Relaxed point defects in PtCuBe2 (P21)

Each is one defect in a periodic cell, named by the atoms that it adds and removes. Nearby atoms may have rearranged, and its site needn't be the most stable one. Unless it was free, the lattice is the bulk crystal's, which may come from another functional.

One interstitial H atom (Be8Cu4HPt4), relaxed in r2SCAN with the lattice free:
17
Lattice="4.3478 0.1503 4.3512 -0.0342 4.5727 4.5147 -0.1851 -4.4198 4.3584" pbc="T T T"
H 1.573 1.398 3.234
Cu 1.473 -1.602 3.91
Be 0.406 0.654 4.103
Cu 2.708 0.698 4.794
Pt 0.48 -2.917 6.037
Be 1.303 -0.67 6.113
Pt 0.585 1.604 6.145
Be 1.387 3.791 6.207
Be 2.802 -2.732 6.821
Be 2.82 1.749 6.981
Pt 3.536 -0.523 7.06
Cu 1.367 -1.465 8.38
Be 0.361 0.821 8.432
Be 3.564 -1.338 9.205
Cu 2.565 0.774 9.218
Be 3.599 3.135 9.294
Pt 3.449 -0.458 11.505
